Relaxed structures: Pna21 BiInO3(010) on F-43m BeS(110)

1 cell of BiInO3(010) on 3 of BeS(110), with [100] along [1-1-2]; the film is strained by +1.2% and −0.2% in the plane and −0.2% along its normal. The learned potential PET-MAD placed the film on the substrate, for up to three pairs of terminations. DFT then relaxed up to 6 Å on each side of the interface, with the rest of the substrate held and the rest of the film rigid, and the same atoms of each slab alone.

The interface (33 Be, 14 Bi, 14 In, 42 O and 33 S atoms), relaxed in r2SCAN+rVV10:
136
Lattice="3.4399 4.8647 0 -6.8798 4.8647 0 0 0 50.4" pbc="T T F"
S -1.722 3.59 6.536
S 1.717 3.59 6.536
S -1.722 8.455 6.536
Be -3.442 4.526 7.027
Be -0.002 4.526 7.027
Be -3.442 9.39 7.027
S 0.002 1.22 8.344
Be -1.718 2.434 8.286
Be 1.722 2.434 8.286
S -3.438 6.085 8.344
S 0.002 6.085 8.344
Be -1.718 7.299 8.286
S -1.719 3.641 10.042
S 1.72 3.641 10.042
S -1.719 8.506 10.042
Be -3.439 4.861 10.072
Be 0.001 4.861 10.072
Be -3.439 9.726 10.072
S 0 1.216 11.765
Be -1.72 2.432 11.765
Be 1.72 2.432 11.765
S -3.44 6.081 11.765
S 0 6.081 11.765
Be -1.72 7.297 11.765
Be 0 0 13.485
S -5.16 3.649 13.485
S -1.72 3.648 13.485
S 1.72 3.648 13.485
Be -3.44 4.865 13.485
Be 0 4.865 13.485
S 0 1.216 15.205
Be -1.72 2.432 15.205
Be 1.72 2.432 15.205
S -3.44 6.081 15.205
S 0 6.081 15.205
Be -1.72 7.297 15.205
Be 0 0 16.925
S -5.16 3.648 16.925
S -1.72 3.648 16.925
S 1.72 3.648 16.925
Be -3.44 4.865 16.925
Be 0 4.865 16.925
S 0 1.216 18.645
Be -1.72 2.432 18.645
Be 1.72 2.432 18.645
S -3.44 6.081 18.645
S 0 6.081 18.645
Be -1.72 7.297 18.645
S -5.16 3.654 20.319
Be 0.008 4.843 20.346
Be 0.004 0.012 20.363
S 1.733 3.65 20.379
S -1.731 3.654 20.363
Be -3.45 4.871 20.369
S 0.011 6.039 22.048
Be -1.698 7.222 21.96
S -0.005 1.263 22.069
Be -1.744 2.416 22.057
Be 1.728 2.455 22.115
S -3.439 6.098 22.099
S -5.135 3.659 23.518
S -1.76 3.588 23.828
Be -6.761 4.926 23.783
S 1.738 3.704 23.894
Be -3.487 4.904 23.854
Be -0.115 4.954 23.864
O -0.303 5.837 25.128
O 0.375 0.691 25.181
O -3.642 5.472 25.37
In -5.232 7.142 26.009
Bi -1.751 1.563 26.131
Bi -5.175 3.81 26.162
In -1.722 4.854 26.258
O -0.193 3.23 26.837
O -3.01 3.296 27.071
O -5.44 5.532 27.502
O -3.941 7.97 27.628
O -1.135 5.667 28.108
O 1.688 5.814 28.335
Bi 0.082 4.001 28.941
In -3.377 2.405 29.018
Bi -3.811 6.005 28.991
In -3.411 9.678 28.961
O -4.86 3.845 29.605
O 1.151 1.675 29.922
O -1.798 3.449 30.078
O -0.093 5.911 30.693
O -3.965 8.942 30.891
O -3.137 6.248 31.171
Bi -1.618 1.642 31.809
In -1.636 4.858 31.788
In -5.077 7.28 31.803
Bi -2.03 8.346 31.78
O -0.014 3.367 32.421
O -2.834 3.249 32.699
O -5.548 5.474 32.894
O -3.822 7.907 33.494
O -1.114 5.682 33.695
O 1.707 5.8 33.972
In -3.357 2.425 34.607
Bi 0.1 4.075 34.588
In -6.797 4.846 34.591
Bi -3.75 5.914 34.616
O -4.854 3.82 35.223
O -5.688 6.51 35.504
O -1.814 3.48 35.7
O -0.093 5.911 36.302
O -3.965 8.942 36.499
O -3.137 6.248 36.78
Bi -1.618 1.642 37.418
In -1.636 4.858 37.397
In -5.077 7.28 37.412
Bi -2.03 8.346 37.388
O -0.014 3.367 38.03
O -2.834 3.249 38.308
O -5.548 5.474 38.503
O -3.781 7.967 39.102
O -1.121 5.697 39.307
O 1.708 5.759 39.527
Bi 0.198 4.053 40.15
Bi -3.699 5.951 40.137
In -3.404 2.451 40.216
In -6.772 4.897 40.265
O 1.218 1.794 40.904
O -4.796 3.949 41.01
O -1.745 3.28 41.276
O -0.048 6.056 41.931
O 2.893 4.297 42.22
O -3.061 6.424 42.178
In -1.628 4.979 42.747
In 1.808 2.592 42.808
Bi -1.662 1.971 43.161
Bi -5.245 3.846 43.186
O -0.069 3.504 43.316
O -2.913 3.642 43.732
O -5.418 5.767 43.876

The strained slab of Pna21 BiInO3(010) alone (14 Bi, 14 In and 42 O atoms), relaxed in r2SCAN+rVV10:
70
Lattice="3.4399 4.8647 0 -6.8798 4.8647 0 0 0 32" pbc="T T F"
O -0.304 5.663 6.725
O 2.523 4.022 6.876
O -3.271 6.261 7.269
Bi 1.559 6.143 7.424
Bi -2.368 8.267 7.445
In -1.79 4.792 7.797
In -5.188 7.227 7.863
O -3.025 3.194 8.385
O -0.14 3.242 8.425
O -5.685 5.379 8.669
O -3.634 7.901 9.326
O 1.611 5.697 9.589
O -1.232 5.614 9.689
In 0.053 7.241 10.332
In -6.834 4.876 10.386
Bi 0.08 3.993 10.461
Bi -3.705 5.813 10.467
O -4.813 3.828 11.065
O -5.692 6.509 11.291
O -1.843 3.405 11.492
O -0.088 5.904 12.095
O -3.959 8.936 12.292
O -3.132 6.242 12.572
Bi -1.613 1.636 13.21
In -1.63 4.851 13.189
In -5.071 7.274 13.204
Bi -2.024 8.34 13.181
O -0.009 3.361 13.822
O -2.828 3.243 14.1
O -5.542 5.468 14.295
O -3.816 7.901 14.895
O -1.108 5.676 15.096
O 1.713 5.794 15.373
In -3.352 2.419 16.008
Bi 0.106 4.069 15.989
In -6.791 4.84 15.992
Bi -3.745 5.908 16.017
O -4.849 3.814 16.624
O -5.683 6.504 16.904
O -1.808 3.474 17.101
O -0.088 5.904 17.703
O -3.959 8.936 17.9
O -3.132 6.242 18.181
Bi -1.613 1.636 18.819
In -1.63 4.851 18.797
In -5.071 7.274 18.813
Bi -2.024 8.34 18.789
O -0.009 3.361 19.431
O -2.828 3.243 19.709
O -5.542 5.468 19.904
O -3.776 7.96 20.503
O -1.115 5.69 20.708
O 1.714 5.753 20.928
Bi -3.694 5.945 21.538
In -3.398 2.445 21.617
Bi 0.204 4.046 21.551
In -6.766 4.891 21.666
O 1.224 1.788 22.305
O -4.79 3.943 22.411
O -1.739 3.274 22.677
O -0.042 6.05 23.332
O 2.899 4.291 23.621
O -3.055 6.418 23.579
In -1.623 4.973 24.148
In 1.813 2.586 24.209
Bi -1.656 1.965 24.562
Bi -5.239 3.84 24.587
O -0.064 3.498 24.717
O -2.908 3.636 25.133
O -5.412 5.761 25.277
